Relaxed structures from a DFT study of the reaction AsH* → As* + H* (decomposition of an adsorbed fragment; the group's H moves to a surface Si atom that is two bonds from its site) bridging the two atoms of one dimer (Si and Si) on otherwise clean Si(001)-2×1

They can include metastable forms and reference structures, such as a clean host or a free molecule. Learned potentials proposed many of the starting structures, and made any amorphous part.

A slab (AsH33Si112), relaxed in r2SCAN+rVV10 with the first 64 atoms held:
146
Lattice="15.3748 0 0 0 15.3748 0 0 0 22.5" pbc="T T F"
H 1.922 0.789 6
H 5.766 0.789 6
H 9.609 0.789 6
H 13.453 0.789 6
H 1.922 3.055 6
H 5.766 3.055 6
H 9.609 3.055 6
H 13.453 3.055 6
H 1.922 4.633 6
H 5.766 4.633 6
H 9.609 4.633 6
H 13.453 4.633 6
H 1.922 6.899 6
H 5.766 6.899 6
H 9.609 6.899 6
H 13.453 6.899 6
H 1.922 8.476 6
H 5.766 8.476 6
H 9.609 8.476 6
H 13.453 8.476 6
H 1.922 10.742 6
H 5.766 10.742 6
H 9.609 10.742 6
H 13.453 10.742 6
H 1.922 12.32 6
H 5.766 12.32 6
H 9.609 12.32 6
H 13.453 12.32 6
H 1.922 14.586 6
H 5.766 14.586 6
H 9.609 14.586 6
H 13.453 14.586 6
Si 1.922 1.922 6.968
Si 5.766 1.922 6.968
Si 9.609 1.922 6.968
Si 13.453 1.922 6.968
Si 1.922 5.766 6.968
Si 5.766 5.766 6.968
Si 9.609 5.766 6.968
Si 13.453 5.766 6.968
Si 1.922 9.609 6.968
Si 5.766 9.609 6.968
Si 9.609 9.609 6.968
Si 13.453 9.609 6.968
Si 1.922 13.453 6.968
Si 5.766 13.453 6.968
Si 9.609 13.453 6.968
Si 13.453 13.453 6.968
Si 0 1.922 8.327
Si 3.844 1.922 8.327
Si 7.687 1.922 8.327
Si 11.531 1.922 8.327
Si 0 5.766 8.327
Si 3.844 5.766 8.327
Si 7.687 5.766 8.327
Si 11.531 5.766 8.327
Si 0 9.609 8.327
Si 3.844 9.609 8.327
Si 7.687 9.609 8.327
Si 11.531 9.609 8.327
Si 0 13.453 8.327
Si 3.844 13.453 8.327
Si 7.687 13.453 8.327
Si 11.531 13.453 8.327
Si 3.862 0 9.687
Si 7.625 0 9.684
Si 11.546 0 9.687
Si 15.311 0 9.681
Si 3.904 3.841 9.679
Si 7.669 3.84 9.68
Si 11.592 3.842 9.682
Si 15.357 3.843 9.684
Si 3.862 7.687 9.688
Si 7.639 7.687 9.688
Si 11.55 7.687 9.688
Si 15.308 7.687 9.685
Si 3.903 11.533 9.678
Si 7.669 11.535 9.68
Si 11.591 11.532 9.682
Si 15.357 11.532 9.683
Si 1.891 0 10.941
Si 9.577 -0.001 10.946
Si 1.952 3.844 10.939
Si 9.633 3.84 10.937
Si 1.891 7.688 10.941
Si 1.951 11.532 10.938
Si 9.633 11.533 10.938
Si 9.59 7.686 10.96
Si 5.74 0 11.146
Si 13.425 0 11.141
Si 5.791 3.835 11.131
Si 13.481 3.844 11.138
Si 5.747 7.686 11.139
Si 5.79 11.541 11.131
Si 13.481 11.531 11.139
Si 13.425 7.687 11.151
Si 1.924 1.923 12.266
Si 9.614 1.923 12.269
Si 1.921 5.764 12.267
Si 9.644 5.751 12.267
Si 1.921 9.611 12.266
Si 9.643 9.621 12.268
Si 1.923 13.452 12.267
Si 9.615 13.451 12.271
Si 13.456 1.922 12.547
Si 5.751 5.753 12.535
Si 5.747 9.621 12.533
Si 13.457 13.453 12.547
Si 5.769 1.923 12.556
Si 13.448 5.756 12.554
Si 13.449 9.619 12.555
Si 5.768 13.453 12.554
Si 0.108 1.816 13.802
Si 7.8 1.803 13.812
Si 3.738 2.031 13.804
Si 11.432 2.025 13.806
Si 3.735 5.654 13.803
Si 11.418 5.66 13.8
Si 7.79 5.762 13.764
Si 0.104 5.87 13.8
Si 0.105 9.503 13.801
Si 7.786 9.617 13.76
Si 3.733 9.723 13.803
Si 11.418 9.716 13.8
Si 3.738 13.346 13.804
Si 11.433 13.352 13.806
Si 0.108 13.558 13.802
Si 7.798 13.578 13.812
Si 2.851 0.001 14.535
Si 10.542 0.002 14.537
Si 0.993 3.844 14.537
Si 2.856 7.688 14.533
Si 0.993 11.529 14.538
Si 8.742 3.792 14.555
Si 8.735 11.587 14.551
Si 10.866 7.685 14.846
Si 8.516 7.691 14.862
Si 0.628 0 15.26
Si 8.32 0.002 15.277
Si 3.218 3.842 15.267
Si 10.955 3.839 15.27
Si 0.632 7.686 15.255
Si 3.219 11.534 15.268
Si 10.947 11.536 15.265
As 9.682 7.606 16.95
H 9.695 9.133 17.009

A slab (AsH33Si112), relaxed in r2SCAN+rVV10 with the first 64 atoms held:
146
Lattice="15.3748 0 0 0 15.3748 0 0 0 25" pbc="T T F"
H 1.922 0.789 6
H 5.766 0.789 6
H 9.609 0.789 6
H 13.453 0.789 6
H 1.922 3.055 6
H 5.766 3.055 6
H 9.609 3.055 6
H 13.453 3.055 6
H 1.922 4.633 6
H 5.766 4.633 6
H 9.609 4.633 6
H 13.453 4.633 6
H 1.922 6.899 6
H 5.766 6.899 6
H 9.609 6.899 6
H 13.453 6.899 6
H 1.922 8.476 6
H 5.766 8.476 6
H 9.609 8.476 6
H 13.453 8.476 6
H 1.922 10.742 6
H 5.766 10.742 6
H 9.609 10.742 6
H 13.453 10.742 6
H 1.922 12.32 6
H 5.766 12.32 6
H 9.609 12.32 6
H 13.453 12.32 6
H 1.922 14.586 6
H 5.766 14.586 6
H 9.609 14.586 6
H 13.453 14.586 6
Si 1.922 1.922 6.968
Si 5.766 1.922 6.968
Si 9.609 1.922 6.968
Si 13.453 1.922 6.968
Si 1.922 5.766 6.968
Si 5.766 5.766 6.968
Si 9.609 5.766 6.968
Si 13.453 5.766 6.968
Si 1.922 9.609 6.968
Si 5.766 9.609 6.968
Si 9.609 9.609 6.968
Si 13.453 9.609 6.968
Si 1.922 13.453 6.968
Si 5.766 13.453 6.968
Si 9.609 13.453 6.968
Si 13.453 13.453 6.968
Si 0 1.922 8.327
Si 3.844 1.922 8.327
Si 7.687 1.922 8.327
Si 11.531 1.922 8.327
Si 0 5.766 8.327
Si 3.844 5.766 8.327
Si 7.687 5.766 8.327
Si 11.531 5.766 8.327
Si 0 9.609 8.327
Si 3.844 9.609 8.327
Si 7.687 9.609 8.327
Si 11.531 9.609 8.327
Si 0 13.453 8.327
Si 3.844 13.453 8.327
Si 7.687 13.453 8.327
Si 11.531 13.453 8.327
Si 3.862 0 9.687
Si 7.626 0 9.684
Si 11.546 0 9.687
Si 15.311 0 9.681
Si 3.903 3.841 9.679
Si 7.669 3.84 9.68
Si 11.592 3.842 9.682
Si 15.357 3.843 9.684
Si 3.862 7.687 9.688
Si 7.639 7.687 9.689
Si 11.55 7.687 9.688
Si 15.308 7.688 9.685
Si 3.903 11.533 9.679
Si 7.669 11.535 9.68
Si 11.592 11.532 9.682
Si 15.357 11.532 9.683
Si 1.89 0 10.939
Si 9.578 -0.001 10.947
Si 1.951 3.843 10.941
Si 9.633 3.84 10.936
Si 1.89 7.688 10.94
Si 1.951 11.532 10.939
Si 9.633 11.534 10.937
Si 9.591 7.686 10.961
Si 5.74 0 11.146
Si 13.425 0 11.14
Si 5.791 3.835 11.132
Si 13.482 3.843 11.139
Si 5.747 7.686 11.14
Si 5.79 11.541 11.131
Si 13.481 11.532 11.139
Si 13.424 7.687 11.15
Si 1.925 1.921 12.267
Si 9.613 1.923 12.27
Si 9.644 5.75 12.267
Si 1.922 5.766 12.268
Si 1.921 9.61 12.266
Si 9.643 9.621 12.268
Si 1.925 13.454 12.266
Si 9.614 13.45 12.272
Si 13.457 1.921 12.547
Si 5.752 5.753 12.536
Si 5.748 9.62 12.534
Si 13.458 13.453 12.547
Si 5.77 1.923 12.557
Si 13.448 5.756 12.554
Si 13.449 9.619 12.554
Si 5.768 13.454 12.555
Si 0.108 1.812 13.801
Si 7.802 1.805 13.815
Si 3.738 2.028 13.806
Si 11.433 2.026 13.804
Si 3.735 5.656 13.805
Si 11.419 5.659 13.799
Si 7.791 5.762 13.766
Si 0.104 5.872 13.8
Si 0.105 9.502 13.801
Si 7.786 9.617 13.761
Si 3.733 9.722 13.804
Si 11.419 9.716 13.8
Si 3.737 13.347 13.805
Si 11.434 13.351 13.806
Si 0.109 13.56 13.802
Si 7.798 13.577 13.814
Si 2.851 0 14.542
Si 10.545 0.002 14.534
Si 0.99 3.844 14.532
Si 2.854 7.688 14.536
Si 0.993 11.529 14.537
Si 8.746 3.793 14.56
Si 8.737 11.587 14.553
Si 10.868 7.685 14.845
Si 8.517 7.691 14.863
Si 0.625 -0.001 15.265
Si 8.324 0.002 15.275
Si 3.212 3.842 15.262
Si 10.961 3.839 15.273
Si 0.63 7.687 15.259
Si 3.216 11.534 15.267
Si 10.95 11.535 15.267
As 9.685 7.605 16.95
H 9.7 9.132 17.01

A slab (AsH33Si112), relaxed in r2SCAN+rVV10 with the first 64 atoms held:
146
Lattice="15.3748 0 0 0 15.3748 0 0 0 25" pbc="T T F"
H 1.922 0.789 6
H 5.766 0.789 6
H 9.609 0.789 6
H 13.453 0.789 6
H 1.922 3.055 6
H 5.766 3.055 6
H 9.609 3.055 6
H 13.453 3.055 6
H 1.922 4.633 6
H 5.766 4.633 6
H 9.609 4.633 6
H 13.453 4.633 6
H 1.922 6.899 6
H 5.766 6.899 6
H 9.609 6.899 6
H 13.453 6.899 6
H 1.922 8.476 6
H 5.766 8.476 6
H 9.609 8.476 6
H 13.453 8.476 6
H 1.922 10.742 6
H 5.766 10.742 6
H 9.609 10.742 6
H 13.453 10.742 6
H 1.922 12.32 6
H 5.766 12.32 6
H 9.609 12.32 6
H 13.453 12.32 6
H 1.922 14.586 6
H 5.766 14.586 6
H 9.609 14.586 6
H 13.453 14.586 6
Si 1.922 1.922 6.968
Si 5.766 1.922 6.968
Si 9.609 1.922 6.968
Si 13.453 1.922 6.968
Si 1.922 5.766 6.968
Si 5.766 5.766 6.968
Si 9.609 5.766 6.968
Si 13.453 5.766 6.968
Si 1.922 9.609 6.968
Si 5.766 9.609 6.968
Si 9.609 9.609 6.968
Si 13.453 9.609 6.968
Si 1.922 13.453 6.968
Si 5.766 13.453 6.968
Si 9.609 13.453 6.968
Si 13.453 13.453 6.968
Si 0 1.922 8.327
Si 3.844 1.922 8.327
Si 7.687 1.922 8.327
Si 11.531 1.922 8.327
Si 0 5.766 8.327
Si 3.844 5.766 8.327
Si 7.687 5.766 8.327
Si 11.531 5.766 8.327
Si 0 9.609 8.327
Si 3.844 9.609 8.327
Si 7.687 9.609 8.327
Si 11.531 9.609 8.327
Si 0 13.453 8.327
Si 3.844 13.453 8.327
Si 7.687 13.453 8.327
Si 11.531 13.453 8.327
Si 3.865 -0.001 9.684
Si 7.628 0.003 9.685
Si 11.547 0 9.685
Si 3.901 3.841 9.675
Si 7.664 3.845 9.68
Si 11.58 3.845 9.682
Si 15.359 3.843 9.679
Si 3.867 7.689 9.684
Si 7.654 7.679 9.705
Si 11.544 7.684 9.697
Si 15.317 7.69 9.678
Si 3.902 11.534 9.677
Si 7.668 11.535 9.682
Si 11.586 11.531 9.685
Si 15.353 11.532 9.687
Si 15.319 15.371 9.674
Si 1.95 3.843 10.937
Si 9.625 3.861 10.946
Si 1.896 7.691 10.937
Si 1.951 11.53 10.939
Si 9.629 11.519 10.944
Si 1.894 15.372 10.936
Si 9.604 7.668 11.009
Si 9.584 15.371 10.954
Si 5.739 0 11.143
Si 5.781 3.837 11.129
Si 13.477 3.848 11.122
Si 5.746 7.691 11.136
Si 13.436 7.705 11.132
Si 5.786 11.538 11.129
Si 13.475 11.529 11.143
Si 13.434 15.358 11.123
Si 1.921 1.919 12.26
Si 9.549 1.939 12.255
Si 1.924 5.767 12.258
Si 1.92 9.61 12.268
Si 9.636 9.618 12.298
Si 9.606 13.444 12.28
Si 1.92 13.452 12.265
Si 9.589 5.727 12.359
Si 5.759 1.921 12.548
Si 13.495 1.914 12.503
Si 5.745 5.76 12.525
Si 13.489 5.771 12.516
Si 5.757 9.623 12.532
Si 5.763 13.451 12.549
Si 13.437 9.617 12.561
Si 13.449 13.453 12.552
Si 11.461 1.926 13.72
Si 0.114 1.807 13.802
Si 7.783 1.863 13.804
Si 3.732 2.028 13.796
Si 3.732 5.662 13.79
Si 7.73 5.775 13.821
Si 0.117 5.882 13.795
Si 11.517 5.853 13.835
Si 0.1 9.502 13.797
Si 7.774 9.577 13.795
Si 3.738 9.723 13.799
Si 11.412 9.696 13.826
Si 3.735 13.346 13.802
Si 11.426 13.334 13.821
Si 0.105 13.557 13.8
Si 7.788 13.556 13.811
Si 2.846 -0.001 14.533
Si 0.985 3.846 14.528
Si 2.855 7.694 14.53
Si 0.99 11.527 14.535
Si 10.474 15.343 14.521
Si 10.651 3.885 14.634
Si 8.712 11.556 14.564
Si 8.3 3.831 15
Si 8.425 7.672 15.011
Si 10.818 7.755 15.008
Si 8.27 0.022 15.24
Si 3.207 3.846 15.247
Si 0.631 7.693 15.26
Si 3.214 11.533 15.262
Si 10.926 11.524 15.281
Si 0.622 15.369 15.266
H 7.971 3.804 16.452
As 9.617 7.595 16.963

A slab (AsH33Si112), relaxed in r2SCAN+rVV10 with the first 64 atoms held:
146
Lattice="15.3748 0 0 0 15.3748 0 0 0 25" pbc="T T F"
H 1.922 0.789 6
H 5.766 0.789 6
H 9.609 0.789 6
H 13.453 0.789 6
H 1.922 3.055 6
H 5.766 3.055 6
H 9.609 3.055 6
H 13.453 3.055 6
H 1.922 4.633 6
H 5.766 4.633 6
H 9.609 4.633 6
H 13.453 4.633 6
H 1.922 6.899 6
H 5.766 6.899 6
H 9.609 6.899 6
H 13.453 6.899 6
H 1.922 8.476 6
H 5.766 8.476 6
H 9.609 8.476 6
H 13.453 8.476 6
H 1.922 10.742 6
H 5.766 10.742 6
H 9.609 10.742 6
H 13.453 10.742 6
H 1.922 12.32 6
H 5.766 12.32 6
H 9.609 12.32 6
H 13.453 12.32 6
H 1.922 14.586 6
H 5.766 14.586 6
H 9.609 14.586 6
H 13.453 14.586 6
Si 1.922 1.922 6.968
Si 5.766 1.922 6.968
Si 9.609 1.922 6.968
Si 13.453 1.922 6.968
Si 1.922 5.766 6.968
Si 5.766 5.766 6.968
Si 9.609 5.766 6.968
Si 13.453 5.766 6.968
Si 1.922 9.609 6.968
Si 5.766 9.609 6.968
Si 9.609 9.609 6.968
Si 13.453 9.609 6.968
Si 1.922 13.453 6.968
Si 5.766 13.453 6.968
Si 9.609 13.453 6.968
Si 13.453 13.453 6.968
Si 0 1.922 8.327
Si 3.844 1.922 8.327
Si 7.687 1.922 8.327
Si 11.531 1.922 8.327
Si 0 5.766 8.327
Si 3.844 5.766 8.327
Si 7.687 5.766 8.327
Si 11.531 5.766 8.327
Si 0 9.609 8.327
Si 3.844 9.609 8.327
Si 7.687 9.609 8.327
Si 11.531 9.609 8.327
Si 0 13.453 8.327
Si 3.844 13.453 8.327
Si 7.687 13.453 8.327
Si 11.531 13.453 8.327
Si 3.865 -0.001 9.687
Si 7.631 0.001 9.688
Si 11.544 -0.001 9.688
Si 3.903 3.841 9.677
Si 7.666 3.842 9.681
Si 11.586 3.844 9.682
Si 15.359 3.842 9.682
Si 3.865 7.688 9.686
Si 7.644 7.685 9.693
Si 11.547 7.687 9.69
Si 15.313 7.689 9.681
Si 3.901 11.533 9.677
Si 7.667 11.535 9.679
Si 11.59 11.532 9.683
Si 15.354 11.532 9.686
Si 15.315 15.373 9.679
Si 1.893 -0.001 10.939
Si 1.952 3.842 10.939
Si 9.63 3.844 10.94
Si 1.893 7.688 10.939
Si 1.95 11.532 10.939
Si 9.631 11.535 10.936
Si 9.583 0.004 10.96
Si 9.595 7.678 10.975
Si 5.742 0.003 11.146
Si 5.785 3.833 11.131
Si 13.479 3.841 11.13
Si 5.747 7.686 11.139
Si 13.429 7.694 11.14
Si 5.787 11.542 11.129
Si 13.476 11.531 11.143
Si 13.429 15.365 11.133
Si 1.925 1.92 12.266
Si 9.576 1.934 12.271
Si 9.609 5.746 12.291
Si 1.923 5.765 12.264
Si 1.92 9.61 12.266
Si 9.638 9.622 12.267
Si 9.612 13.448 12.279
Si 1.923 13.453 12.266
Si 13.473 1.913 12.529
Si 5.751 5.755 12.533
Si 13.472 5.761 12.532
Si 5.745 9.623 12.529
Si 5.774 1.921 12.558
Si 13.446 9.616 12.56
Si 5.767 13.452 12.553
Si 13.451 13.452 12.554
Si 0.111 1.808 13.802
Si 7.807 1.865 13.807
Si 11.44 1.95 13.759
Si 3.741 2.029 13.8
Si 3.736 5.656 13.798
Si 7.779 5.721 13.769
Si 11.447 5.727 13.771
Si 0.111 5.873 13.799
Si 0.105 9.502 13.802
Si 7.782 9.623 13.756
Si 3.733 9.723 13.803
Si 11.408 9.725 13.801
Si 3.737 13.347 13.803
Si 11.428 13.335 13.822
Si 0.108 13.557 13.802
Si 7.791 13.571 13.818
Si 2.854 0.002 14.536
Si 0.989 3.842 14.533
Si 2.856 7.688 14.532
Si 0.996 11.528 14.535
Si 10.497 15.342 14.535
Si 8.731 11.585 14.565
Si 8.468 7.678 14.859
Si 10.816 7.707 14.854
Si 8.368 3.813 15.009
Si 10.767 3.833 14.972
Si 8.285 0.025 15.245
Si 3.212 3.842 15.257
Si 0.633 7.687 15.26
Si 3.218 11.535 15.267
Si 10.946 11.526 15.289
Si 0.629 15.37 15.264
H 7.852 3.831 16.408
As 9.639 7.579 16.903

A slab (AsH33Si112), relaxed in r2SCAN+rVV10 with the first 64 atoms held:
146
Lattice="15.3748 0 0 0 15.3748 0 0 0 25" pbc="T T F"
H 1.922 0.789 6
H 5.766 0.789 6
H 9.609 0.789 6
H 13.453 0.789 6
H 1.922 3.055 6
H 5.766 3.055 6
H 9.609 3.055 6
H 13.453 3.055 6
H 1.922 4.633 6
H 5.766 4.633 6
H 9.609 4.633 6
H 13.453 4.633 6
H 1.922 6.899 6
H 5.766 6.899 6
H 9.609 6.899 6
H 13.453 6.899 6
H 1.922 8.476 6
H 5.766 8.476 6
H 9.609 8.476 6
H 13.453 8.476 6
H 1.922 10.742 6
H 5.766 10.742 6
H 9.609 10.742 6
H 13.453 10.742 6
H 1.922 12.32 6
H 5.766 12.32 6
H 9.609 12.32 6
H 13.453 12.32 6
H 1.922 14.586 6
H 5.766 14.586 6
H 9.609 14.586 6
H 13.453 14.586 6
Si 1.922 1.922 6.968
Si 5.766 1.922 6.968
Si 9.609 1.922 6.968
Si 13.453 1.922 6.968
Si 1.922 5.766 6.968
Si 5.766 5.766 6.968
Si 9.609 5.766 6.968
Si 13.453 5.766 6.968
Si 1.922 9.609 6.968
Si 5.766 9.609 6.968
Si 9.609 9.609 6.968
Si 13.453 9.609 6.968
Si 1.922 13.453 6.968
Si 5.766 13.453 6.968
Si 9.609 13.453 6.968
Si 13.453 13.453 6.968
Si 0 1.922 8.327
Si 3.844 1.922 8.327
Si 7.687 1.922 8.327
Si 11.531 1.922 8.327
Si 0 5.766 8.327
Si 3.844 5.766 8.327
Si 7.687 5.766 8.327
Si 11.531 5.766 8.327
Si 0 9.609 8.327
Si 3.844 9.609 8.327
Si 7.687 9.609 8.327
Si 11.531 9.609 8.327
Si 0 13.453 8.327
Si 3.844 13.453 8.327
Si 7.687 13.453 8.327
Si 11.531 13.453 8.327
Si 3.865 0.001 9.685
Si 11.546 -0.001 9.684
Si 15.319 0.003 9.673
Si 3.901 3.841 9.678
Si 7.668 3.84 9.682
Si 11.586 3.844 9.685
Si 15.353 3.842 9.687
Si 3.867 7.686 9.685
Si 7.653 7.695 9.704
Si 11.544 7.691 9.697
Si 15.318 7.685 9.677
Si 3.901 11.534 9.675
Si 7.664 11.529 9.68
Si 11.58 11.529 9.682
Si 15.36 11.532 9.679
Si 7.628 15.372 9.686
Si 1.894 0.003 10.937
Si 1.95 3.845 10.939
Si 9.629 3.854 10.944
Si 1.896 7.683 10.937
Si 1.951 11.532 10.938
Si 9.625 11.513 10.947
Si 9.584 0.002 10.954
Si 9.603 7.705 11.008
Si 5.739 0 11.144
Si 13.434 0.016 11.122
Si 5.786 3.836 11.13
Si 13.475 3.847 11.143
Si 5.746 7.683 11.137
Si 13.436 7.671 11.131
Si 5.78 11.538 11.129
Si 13.478 11.527 11.121
Si 1.917 1.923 12.265
Si 9.606 1.93 12.28
Si 1.919 5.765 12.269
Si 9.636 5.755 12.297
Si 1.924 9.608 12.259
Si 9.549 13.434 12.255
Si 1.922 13.456 12.261
Si 9.589 9.645 12.358
Si 5.757 5.752 12.533
Si 5.745 9.614 12.525
Si 13.489 9.605 12.516
Si 5.76 13.453 12.548
Si 13.494 13.461 12.501
Si 5.763 1.924 12.551
Si 13.45 1.923 12.551
Si 13.438 5.759 12.56
Si 11.462 13.451 13.72
Si 0.103 1.818 13.802
Si 7.788 1.817 13.812
Si 3.732 2.03 13.801
Si 11.427 2.041 13.82
Si 3.738 5.654 13.799
Si 11.413 5.681 13.824
Si 7.775 5.794 13.795
Si 0.099 5.873 13.799
Si 0.117 9.492 13.796
Si 11.516 9.525 13.832
Si 7.731 9.599 13.82
Si 3.732 9.715 13.791
Si 3.733 13.349 13.797
Si 7.783 13.511 13.805
Si 0.113 13.566 13.801
Si 2.844 0.002 14.532
Si 10.476 0.034 14.522
Si 0.988 3.848 14.536
Si 2.855 7.683 14.531
Si 0.985 11.528 14.527
Si 8.716 3.816 14.564
Si 10.653 11.493 14.636
Si 10.817 7.623 15.004
Si 8.425 7.701 15.01
Si 8.301 11.543 15
Si 3.207 11.531 15.248
Si 8.272 15.352 15.24
Si 0.621 0.005 15.265
Si 3.212 3.843 15.261
Si 10.932 3.851 15.279
Si 0.63 7.682 15.262
H 7.971 11.569 16.452
As 9.618 7.782 16.961

A slab (AsH33Si112), relaxed in r2SCAN+rVV10 with the first 64 atoms held:
146
Lattice="15.3748 0 0 0 15.3748 0 0 0 25" pbc="T T F"
H 1.922 0.789 6
H 5.766 0.789 6
H 9.609 0.789 6
H 13.453 0.789 6
H 1.922 3.055 6
H 5.766 3.055 6
H 9.609 3.055 6
H 13.453 3.055 6
H 1.922 4.633 6
H 5.766 4.633 6
H 9.609 4.633 6
H 13.453 4.633 6
H 1.922 6.899 6
H 5.766 6.899 6
H 9.609 6.899 6
H 13.453 6.899 6
H 1.922 8.476 6
H 5.766 8.476 6
H 9.609 8.476 6
H 13.453 8.476 6
H 1.922 10.742 6
H 5.766 10.742 6
H 9.609 10.742 6
H 13.453 10.742 6
H 1.922 12.32 6
H 5.766 12.32 6
H 9.609 12.32 6
H 13.453 12.32 6
H 1.922 14.586 6
H 5.766 14.586 6
H 9.609 14.586 6
H 13.453 14.586 6
Si 1.922 1.922 6.968
Si 5.766 1.922 6.968
Si 9.609 1.922 6.968
Si 13.453 1.922 6.968
Si 1.922 5.766 6.968
Si 5.766 5.766 6.968
Si 9.609 5.766 6.968
Si 13.453 5.766 6.968
Si 1.922 9.609 6.968
Si 5.766 9.609 6.968
Si 9.609 9.609 6.968
Si 13.453 9.609 6.968
Si 1.922 13.453 6.968
Si 5.766 13.453 6.968
Si 9.609 13.453 6.968
Si 13.453 13.453 6.968
Si 0 1.922 8.327
Si 3.844 1.922 8.327
Si 7.687 1.922 8.327
Si 11.531 1.922 8.327
Si 0 5.766 8.327
Si 3.844 5.766 8.327
Si 7.687 5.766 8.327
Si 11.531 5.766 8.327
Si 0 9.609 8.327
Si 3.844 9.609 8.327
Si 7.687 9.609 8.327
Si 11.531 9.609 8.327
Si 0 13.453 8.327
Si 3.844 13.453 8.327
Si 7.687 13.453 8.327
Si 11.531 13.453 8.327
Si 3.865 0 9.687
Si 7.631 -0.001 9.688
Si 11.544 0.001 9.688
Si 15.316 0.002 9.679
Si 3.901 3.841 9.678
Si 7.666 3.84 9.679
Si 11.591 3.843 9.682
Si 15.354 3.843 9.686
Si 3.865 7.687 9.686
Si 7.644 7.689 9.693
Si 11.547 7.688 9.69
Si 15.313 7.686 9.681
Si 3.903 11.533 9.677
Si 7.666 11.532 9.682
Si 11.586 11.53 9.682
Si 15.359 11.532 9.682
Si 1.893 0.001 10.939
Si 1.95 3.844 10.94
Si 9.631 3.838 10.934
Si 1.893 7.686 10.939
Si 1.952 11.533 10.939
Si 9.63 11.53 10.942
Si 9.595 7.696 10.975
Si 9.583 15.37 10.96
Si 13.429 0.01 11.132
Si 5.788 3.833 11.129
Si 13.477 3.845 11.143
Si 5.747 7.688 11.139
Si 13.43 7.681 11.14
Si 5.785 11.542 11.131
Si 13.479 11.535 11.13
Si 5.742 15.372 11.147
Si 1.921 1.922 12.266
Si 9.612 1.927 12.278
Si 1.919 5.765 12.267
Si 9.638 5.75 12.266
Si 1.923 9.61 12.263
Si 9.609 9.627 12.292
Si 9.577 13.441 12.272
Si 1.925 13.455 12.267
Si 5.745 5.752 12.53
Si 5.751 9.619 12.533
Si 13.473 9.615 12.532
Si 13.472 13.462 12.528
Si 5.767 1.923 12.554
Si 13.451 1.923 12.553
Si 13.445 5.76 12.558
Si 5.775 13.454 12.558
Si 0.107 1.816 13.803
Si 7.793 1.804 13.818
Si 3.736 2.03 13.803
Si 11.428 2.04 13.819
Si 3.732 5.654 13.803
Si 7.784 5.75 13.757
Si 11.408 5.651 13.799
Si 0.103 5.873 13.803
Si 0.112 9.5 13.799
Si 11.449 9.648 13.771
Si 3.735 9.721 13.798
Si 7.778 9.652 13.769
Si 3.741 13.347 13.8
Si 11.44 13.426 13.76
Si 7.808 13.509 13.808
Si 0.111 13.565 13.802
Si 2.853 -0.001 14.536
Si 10.498 0.033 14.536
Si 0.989 3.846 14.538
Si 2.856 7.689 14.532
Si 0.99 11.532 14.533
Si 8.739 3.789 14.565
Si 8.466 7.696 14.861
Si 10.818 7.669 14.855
Si 10.768 11.542 14.973
Si 8.37 11.561 15.009
Si 8.286 15.35 15.245
Si 0.629 0.003 15.263
Si 3.214 3.842 15.265
Si 10.956 3.849 15.288
Si 0.632 7.687 15.26
Si 3.213 11.534 15.258
H 7.853 11.543 16.407
As 9.639 7.815 16.9
